Relaxed surfaces of MoP4 (C2/c)

Miller indices refer to the conventional cell with roughly a = 5.3 Å, b = 11.1 Å, c = 5.8 Å, beta = 110.6°. A slab's termination, or an adsorbate's site, needn't be the most stable one. Unless it was free, the lattice is the bulk crystal's, which may come from another functional.

A (24-1) slab (12 Mo and 48 P atoms), relaxed in r2SCAN:
60
Lattice="9.1443 0 0 3.1897 9.2673 0 0 0 25.179" pbc="T T F"
P 4.589 1.717 7.184
P 2.486 1.847 7.622
P 6.67 7.741 7.621
P 7.733 0.721 7.862
Mo 8.855 8.852 7.936
P 4.889 8.962 7.94
P 9.747 6.659 7.993
Mo 11.764 7.797 7.973
P 7.091 4.496 8.171
P 3.969 5.766 8.235
P 9.08 4.927 9.13
P 5.985 6.216 9.063
P 8.29 1.874 9.621
Mo 4.163 1.882 9.653
P 6.426 3.08 9.715
P 3.384 4.21 9.681
Mo 1.339 2.982 9.763
P 2.123 0.664 9.867
P 8.771 9.16 10.189
P 11.874 7.997 10.257
P 7.565 0.41 11.188
P 4.681 8.432 11.26
P 6.931 4.149 11.612
P 3.913 5.267 11.574
Mo 9.049 5.263 11.599
Mo 6.07 6.455 11.606
P 8.167 7.575 11.61
P 11.187 6.444 11.696
P 4.338 2.106 12.127
P 1.248 3.238 12.08
P 6.299 2.618 13.099
P 3.208 3.75 13.052
P 8.693 8.679 13.483
P 3.633 0.589 13.605
Mo 7.642 0.592 13.58
P 0.615 1.706 13.567
P 11.713 7.548 13.569
Mo 4.666 8.668 13.573
P 6.055 6.691 13.919
P 9.126 5.446 13.991
P 8.006 7.126 14.922
P 11.11 5.963 14.99
P 5.423 5.191 15.312
Mo 6.207 2.873 15.416
P 4.162 1.645 15.498
P 1.12 2.776 15.463
Mo 3.383 3.973 15.526
P 8.401 3.982 15.558
P 7.61 0.929 16.049
P 4.751 8.907 16.116
P 3.577 0.09 16.944
P 9.599 1.359 17.008
P 5.847 6.16 17.239
Mo 11.025 6.271 17.243
Mo 8.117 7.326 17.206
P 10.133 8.463 17.186
P 8.958 5.135 17.317
P 5.06 4.008 17.557
P 4.066 7.382 17.558
P 2.958 4.138 17.995

A (221) slab (12 Mo and 48 P atoms), relaxed in r2SCAN:
60
Lattice="6.1846 0 0 2.1055 13.8986 0 0 0 27.5693" pbc="T T F"
P 4.959 0.437 7.494
P 3.735 13.312 8.372
P 2.464 2.645 8.782
P 5.044 4.422 8.905
Mo 6.144 12.848 8.942
P 3.556 5.984 9.02
P 2.15 12.123 9.26
Mo 4.71 1.887 9.412
P 0.949 1.213 9.468
P 5.456 8.614 9.604
P 5.243 10.767 10.219
P 6.808 4.752 10.401
Mo 3.13 4.199 10.679
P 1.321 8.055 10.796
P 3.862 0.259 10.857
P 3.109 11.138 10.949
Mo 3.78 7.234 11.142
P 5.34 3.358 11.242
P 1.729 0.517 11.476
P 6.102 6.522 11.534
P 6.046 10.309 12.213
P 2.085 2.513 12.297
Mo 2.177 9.595 12.515
P 2.985 5.604 12.692
P 6.878 13.517 12.769
P 4.431 8.867 12.888
Mo 2.942 12.715 12.969
P 6.218 2.82 13.135
P 5.289 12.043 13.342
P 7.054 5.912 13.443
P 1.236 7.987 14.126
P 3.001 1.855 14.227
P 2.072 11.078 14.434
Mo 5.348 1.184 14.6
P 3.859 5.031 14.681
P 1.412 0.381 14.801
P 5.305 8.295 14.878
Mo 6.113 4.303 15.054
P 6.205 11.386 15.272
P 2.245 3.59 15.357
P 2.188 7.377 16.036
P 6.561 13.382 16.094
P 2.95 10.54 16.327
Mo 4.511 6.664 16.427
P 5.181 2.761 16.621
P 4.428 13.64 16.713
P 6.969 5.844 16.774
Mo 5.16 9.699 16.891
P 1.482 9.147 17.168
P 3.048 3.132 17.35
P 2.834 5.284 17.966
P 7.341 12.685 18.101
Mo 3.58 12.012 18.157
P 6.14 1.775 18.309
P 4.735 7.915 18.55
Mo 2.146 1.051 18.627
P 3.246 9.476 18.664
P 5.826 11.254 18.787
P 4.555 0.587 19.198
P 3.331 13.462 20.075

A (151) slab (12 Mo and 48 P atoms), relaxed in r2SCAN:
60
Lattice="9.2068 0 0 1.4909 9.6868 0 0 0 27.106" pbc="T T F"
P 0.909 0.022 8.046
P 8.154 8.129 7.966
P 9.762 6.678 8.308
P 8.744 4.842 8.734
P 1.245 3.517 9.112
Mo 7.892 0.207 9.237
Mo 2.47 7.682 9.197
P 6.724 7.276 9.335
P 3.908 9.607 9.813
P 5.33 4.226 10.021
P 3.619 5.644 9.984
P 9.149 2.021 10.146
P 4.401 2.355 10.471
Mo 7.259 5.413 10.716
P 6.164 1.006 10.793
Mo 4.911 7.564 10.821
P 10.126 8.404 10.791
P 2.105 4.418 10.985
P 1.561 1.204 11.433
P 8.288 3.366 11.687
P 8.847 6.913 11.838
P 6.364 9.194 11.912
P 5.757 5.924 12.502
P 1.792 9.466 12.549
Mo 3.039 2.815 12.616
P 7.01 1.931 12.711
Mo 9.78 4.896 12.77
P 3.419 7.988 12.802
P 7.933 8.361 13.251
P 4.011 0.786 13.528
P 4.547 4.39 13.578
P 2.116 6.502 13.855
Mo 7.984 0.279 14.336
P 6.63 6.875 14.304
P 1.548 3.245 14.395
Mo 5.519 2.361 14.49
P 8.257 5.396 14.557
P 4.292 8.939 14.604
P 3.685 5.668 15.193
P 10.409 7.949 15.268
P 9.477 1.809 15.419
P 6.997 3.972 15.673
P 6.453 0.757 16.121
P 2.394 4.17 16.313
P 9.13 6.458 16.315
Mo 5.138 7.299 16.285
Mo 2.79 9.449 16.39
P 4.157 2.821 16.635
P 8.615 3.155 16.96
P 3.228 0.949 17.085
P 6.43 9.218 17.122
P 6.141 5.255 17.293
P 3.325 7.586 17.771
Mo 9.873 4.969 17.869
Mo 7.579 7.181 17.909
P 7.313 1.659 17.994
P 9.021 0.334 18.372
P 9.494 8.184 18.798
P 7.649 5.154 19.06
P 1.895 6.733 19.14

A (22-1) slab (10 Mo and 40 P atoms), relaxed in r2SCAN:
50
Lattice="6.1846 0 0 0.5029 11.004 0 0 0 26.1601" pbc="T T F"
P 4.551 3.348 7.377
P 4.673 10.307 7.739
P 2.827 6.587 7.946
Mo 2.271 4.36 8.132
P 6.602 9.323 8.18
P 2.256 1.953 8.492
P 6.113 4.465 8.616
P 4.372 1.42 8.714
Mo 0.589 6.922 8.695
P 4.456 7.332 9.235
P 3.704 9.42 9.579
P 3.208 4.505 10.245
P 1.386 1.055 10.253
Mo 1.345 9.662 10.337
P 5.316 3.754 10.557
P 1.428 7.232 10.807
Mo 5.346 1.348 11.033
P 3.538 6.512 11.121
P 5.264 9.96 11.098
P 3.01 1.606 11.713
P 2.275 3.652 12.089
P 0.528 6.318 12.624
P 2.291 9.777 12.615
Mo 6.116 3.926 12.786
P 4.392 9.065 12.915
P 6.189 1.479 13.245
Mo 4.465 6.617 13.374
P 2.106 0.767 13.545
P 3.869 4.225 13.536
P 2.121 6.891 14.071
P 1.386 8.938 14.447
P 0.859 4.031 15.039
P 5.317 0.583 15.062
Mo 5.235 9.195 15.128
P 2.968 3.312 15.353
P 5.266 6.789 15.603
Mo 3.052 0.881 15.823
P 1.189 6.038 15.915
P 3.011 9.489 15.907
P 0.693 1.123 16.581
P 6.125 3.211 16.926
P 6.209 9.124 17.446
Mo 3.807 3.621 17.465
P 4.468 6.078 17.545
P 2.141 8.591 17.668
P 3.979 1.221 17.98
Mo 2.126 6.183 18.028
P 1.57 3.957 18.214
P 5.908 0.237 18.421
P 6.03 7.195 18.783

A (110) slab (6 Mo and 24 P atoms), relaxed in r2SCAN with the first 10 atoms held:
30
Lattice="5.8574 0 0 0.944 6.1121 0 0 0 27.6465" pbc="T T F"
P 0.581 1.711 11.846
P 4.332 2.375 11.836
P 1.436 3.696 12.417
P 4.365 5.608 13.27
Mo 3.449 3.48 13.844
P 0.459 0.811 13.864
P 2.566 1.248 14.364
Mo 6.378 4.691 14.384
P 5.462 2.563 14.958
P 2.533 4.475 15.811
P 2.353 3.58 7.293
P 5.989 3.81 7.405
P 3.241 5.536 7.949
P 5.44 1.713 8.65
Mo 5.291 5.479 9.21
P 2.366 2.819 9.328
Mo 1.473 0.599 9.811
P 4.46 3.283 9.849
P 1.437 4.579 10.387
P 3.491 0.389 11.219
P 2.452 0.345 16.383
P 5.499 5.767 16.38
P 5.451 1.638 16.968
P 2.448 3.651 17.869
P 5.405 4.905 18.426
Mo 1.616 1.466 18.47
Mo 4.481 2.64 18.77
P 1.611 5.27 19.075
P 3.578 0.551 19.429
P 0.539 2.748 20.153

A (131) slab (10 Mo and 40 P atoms), relaxed in r2SCAN:
50
Lattice="7.8422 0 0 3.2733 8.6052 0 0 0 27.8177" pbc="T T F"
P 5.97 0.366 7.465
P 5.773 3.588 8.263
P 5.776 7.107 8.85
P 3.987 2.481 8.852
Mo 7.091 1.618 8.987
Mo 4.475 0.158 9.365
P 4.008 8.419 9.619
P 2.766 4.02 9.81
P 5.554 5.154 9.774
P 8.922 6.728 9.855
P 8.81 2.939 10.477
P 2.508 0.136 10.83
P 5.864 1.286 10.914
P 2.931 7.024 10.994
Mo 6.857 6.596 11.23
Mo 4.1 5.02 11.705
P 8.107 4.529 11.893
P 1.862 1.694 12.141
P 5.175 2.936 12.269
P 6.884 0.021 12.414
P 2.118 4.762 13.129
P 8.304 7.63 13.078
P 5.464 6.172 13.247
P 7.102 3.193 13.371
Mo 3.226 2.749 13.749
Mo 0.444 1.128 14.068
P 4.41 0.684 14.447
P 9.321 6.309 14.57
P 6.482 4.851 14.74
P 4.826 7.72 14.689
P 4.628 3.855 15.404
P 6.337 0.941 15.548
P 1.808 2.182 15.677
P 6.678 7.953 15.924
Mo 2.843 7.461 16.113
Mo 7.929 5.885 16.588
P 4.012 5.457 16.824
P 5.648 2.59 16.903
P 9.004 3.74 16.988
P 2.702 0.937 17.341
P 5.863 5.754 17.963
P 9.232 7.328 18.044
P 4.177 8.462 18.008
P 2.935 4.062 18.199
Mo 7.037 3.718 18.452
Mo 4.421 2.258 18.831
P 7.525 1.395 18.966
P 9.009 5.374 18.968
P 5.739 0.288 19.555
P 5.542 3.51 20.353

A (021) slab (6 Mo and 24 P atoms), relaxed in r2SCAN:
30
Lattice="5.3233 0 0 0.5842 7.8204 0 0 0 26.3382" pbc="T T F"
P 0.423 2.046 7.317
P 5.023 4.05 7.965
P 2.338 1.962 8.216
Mo 4.183 0.735 8.842
P 1.497 4.768 8.832
P 1.071 6.782 9.666
Mo 3.209 3.514 9.782
P 3.226 7.347 10.158
P 4.817 1.977 10.721
P 3.769 5.447 11.171
P 1.582 2.538 11.281
P 0.517 5.945 11.701
P 2.128 0.555 12.118
P 4.235 1.042 12.652
Mo 2.139 4.484 12.672
P 3.75 2.943 13.686
Mo 1.107 7.321 13.666
P 0.533 3.43 14.22
P 2.729 5.861 14.637
P 1.08 1.447 15.057
P 4.8 6.359 15.167
P 3.168 2.008 15.617
P 5.343 4.458 16.18
Mo 4.776 0.471 16.556
P 2.175 5.024 16.672
Mo 3.802 3.25 17.496
P 1.749 7.038 17.506
P 0.324 2.023 18.122
P 3.546 7.756 18.373
P 2.238 1.939 19.021

A (11-1) slab (6 Mo and 24 P atoms), relaxed in r2SCAN:
30
Lattice="6.1846 0 0 1.3969 6.2111 0 0 0 26.1562" pbc="T T F"
P 4.526 4.531 7.182
P 2.151 2.567 7.303
P 4.26 2.423 7.749
Mo 2.253 4.974 8.239
P 1.408 1.032 8.709
P 6.111 4.991 8.71
Mo 5.294 1.093 9.543
P 5.329 3.534 10.189
P 3.165 4.32 10.191
P 2.993 1.074 10.317
P 2.279 2.785 11.528
P 6.163 0.4 11.702
P 3.487 5.845 11.738
Mo 6.123 2.819 12.262
P 3.873 2.788 13.089
P 6.708 5.101 13.068
Mo 4.458 5.07 13.894
P 0.909 2.044 14.418
P 3.021 1.278 14.454
P 2.117 5.103 14.628
P 6.191 0.604 15.839
P 1.232 3.569 15.965
P 5.252 4.355 15.967
Mo 3.89 0.584 16.613
P 1.591 0.646 17.448
P 4.47 2.897 17.446
Mo 2.143 2.915 17.917
P 6.321 5.466 18.407
P 2.246 5.322 18.853
P 6.055 3.358 18.974
